Relaxed surfaces of ZnGa2O4 (Fd-3m)

Miller indices refer to the conventional cell with roughly a = 8.3 Å. A slab's termination, or an adsorbate's site, needn't be the most stable one. Unless it was free, the lattice is the bulk crystal's, which may come from another functional.

A (100) slab with NH3 added as an adsorbate (Ga16H3NO32Zn8), relaxed in r2SCAN with the first 29 atoms held:
60
Lattice="8.3281 0 0 0 8.3281 0 0 0 22.2681" pbc="T T F"
Zn 7.287 1.041 6.352
O 2.177 0.185 6.646
O 4.069 1.897 6.646
O 6.431 4.26 6.646
O 8.143 6.151 6.646
O 0.183 2.265 6.66
O 6.063 8.145 6.66
O 1.922 4.004 6.849
O 4.324 6.406 6.849
Ga 2.19 2.088 6.856
Ga 0.006 4.272 6.856
Ga 6.24 6.138 6.856
Ga 4.056 8.322 6.856
Zn 5.202 3.126 7.633
Zn 1.044 7.284 7.633
O 1.96 2.181 8.805
O 0.099 4.042 8.805
Ga 2.096 4.178 8.773
Ga 4.15 6.232 8.773
O 6.147 6.368 8.805
O 4.286 8.229 8.805
O 8.208 0.12 8.892
O 6.366 1.962 8.892
O 4.072 4.256 8.878
O 2.174 6.154 8.878
Ga 0.019 2.101 8.955
Ga 6.227 8.309 8.955
Zn 3.123 1.041 9.884
Zn 7.287 5.205 9.884
O 2.184 4.267 10.832
O 4.063 6.145 10.847
O 6.344 0.098 10.897
O 8.232 1.986 10.905
Ga 4.156 4.161 10.853
Ga 2.079 6.238 10.854
Ga 8.321 0.012 10.985
Ga 6.258 2.075 10.985
O 4.27 2.188 10.957
O 6.131 4.061 10.953
O 0.106 6.352 10.957
O 1.979 8.213 10.953
Zn 1.067 3.15 12.124
Zn 5.211 7.293 12.063
Ga 2.077 0.087 12.874
Ga 4.144 2.01 12.885
O 6.053 2.254 12.945
O 4.285 4.051 12.949
Ga 6.333 4.159 12.875
Ga 8.256 6.226 12.885
O 1.97 6.367 12.949
O 0.172 8.135 12.944
O 2.26 1.966 13.125
O 8.211 4.343 13.125
O 3.995 0.09 13.161
O 6.336 6.077 13.162
Zn 3.401 5.483 13.717
H 5.372 6.311 14.88
H 4.225 7.454 14.888
N 4.397 6.478 15.156
H 4.269 6.342 16.15

A (100) slab with NH3 added as an adsorbate (Ga16H3NO32Zn8), relaxed in r2SCAN with the first 29 atoms held:
60
Lattice="8.3281 0 0 0 8.3281 0 0 0 22.2681" pbc="T T F"
Zn 7.287 1.041 6.352
O 2.177 0.185 6.646
O 4.069 1.897 6.646
O 6.431 4.26 6.646
O 8.143 6.151 6.646
O 0.183 2.265 6.66
O 6.063 8.145 6.66
O 1.922 4.004 6.849
O 4.324 6.406 6.849
Ga 2.19 2.088 6.856
Ga 0.006 4.272 6.856
Ga 6.24 6.138 6.856
Ga 4.056 8.322 6.856
Zn 5.202 3.126 7.633
Zn 1.044 7.284 7.633
O 1.96 2.181 8.805
O 0.099 4.042 8.805
Ga 2.096 4.178 8.773
Ga 4.15 6.232 8.773
O 6.147 6.368 8.805
O 4.286 8.229 8.805
O 8.208 0.12 8.892
O 6.366 1.962 8.892
O 4.072 4.256 8.878
O 2.174 6.154 8.878
Ga 0.019 2.101 8.955
Ga 6.227 8.309 8.955
Zn 3.123 1.041 9.884
Zn 7.287 5.205 9.884
Ga 4.161 4.124 10.845
Ga 2.048 6.27 10.76
O 6.333 0.091 10.888
O 8.225 1.993 10.887
O 6.12 4.073 10.94
O 2.179 4.297 10.877
O 4.019 6.13 10.878
Ga 8.305 0.024 11.001
Ga 6.231 2.067 11.006
O 4.251 2.189 11.008
O 0.13 6.342 10.986
O 1.98 8.191 10.974
Zn 1.031 3.111 12.139
Zn 5.202 7.29 12.112
Ga 2.068 0.107 12.92
O 6.104 2.292 12.922
Ga 6.366 4.194 12.863
Ga 8.237 6.274 12.947
O 0.134 8.195 12.908
O 4.32 4.059 13.002
O 3.974 0.066 13.115
O 2.24 1.978 13.145
Ga 4.178 1.995 13.068
O 8.24 4.364 13.121
O 6.348 6.084 13.141
Zn 3.124 5.298 13.377
O 1.844 6.499 13.381
N 4.389 1.942 15.185
H 4.538 0.949 15.33
H 5.2 2.442 15.526
H 3.561 2.23 15.692

A (100) slab with NH3 added as an adsorbate (Ga16H3NO32Zn8), relaxed in HSE06+D4 with the first 29 atoms held:
60
Lattice="8.3281 0 0 0 8.3281 0 0 0 22.2681" pbc="T T F"
Zn 7.287 1.041 6.352
O 2.177 0.185 6.646
O 4.069 1.897 6.646
O 6.431 4.26 6.646
O 8.143 6.151 6.646
O 0.183 2.265 6.66
O 6.063 8.145 6.66
O 1.922 4.004 6.849
O 4.324 6.406 6.849
Ga 2.19 2.088 6.856
Ga 0.006 4.272 6.856
Ga 6.24 6.138 6.856
Ga 4.056 8.322 6.856
Zn 5.202 3.126 7.633
Zn 1.044 7.284 7.633
O 1.96 2.181 8.805
O 0.099 4.042 8.805
Ga 2.096 4.178 8.773
Ga 4.15 6.232 8.773
O 6.147 6.368 8.805
O 4.286 8.229 8.805
O 8.208 0.12 8.892
O 6.366 1.962 8.892
O 4.072 4.256 8.878
O 2.174 6.154 8.878
Ga 0.019 2.101 8.955
Ga 6.227 8.309 8.955
Zn 3.123 1.041 9.884
Zn 7.287 5.205 9.884
Ga 4.167 4.174 10.834
O 2.186 4.268 10.829
O 4.059 6.141 10.815
Ga 2.092 6.249 10.834
O 6.346 0.1 10.889
O 8.225 1.979 10.88
O 4.272 2.201 10.926
O 6.137 4.053 10.931
O 0.119 6.354 10.926
O 1.971 8.219 10.931
Ga 8.317 0.005 10.959
Ga 6.251 2.071 10.959
Zn 1.033 3.114 12.025
Zn 5.181 7.262 12.098
Ga 2.101 0.076 12.844
Ga 4.169 1.996 12.834
Ga 6.322 4.183 12.845
Ga 8.242 6.251 12.834
O 6.068 2.281 12.911
O 4.278 4.043 12.913
O 1.961 6.36 12.912
O 0.199 8.151 12.911
O 3.98 0.121 13.084
O 2.256 1.989 13.114
O 8.237 4.338 13.116
O 6.368 6.061 13.083
Zn 2.858 4.941 13.679
H 2.01 2.951 14.794
H 0.864 4.093 14.786
N 1.833 3.92 15.079
H 1.947 4.038 16.075
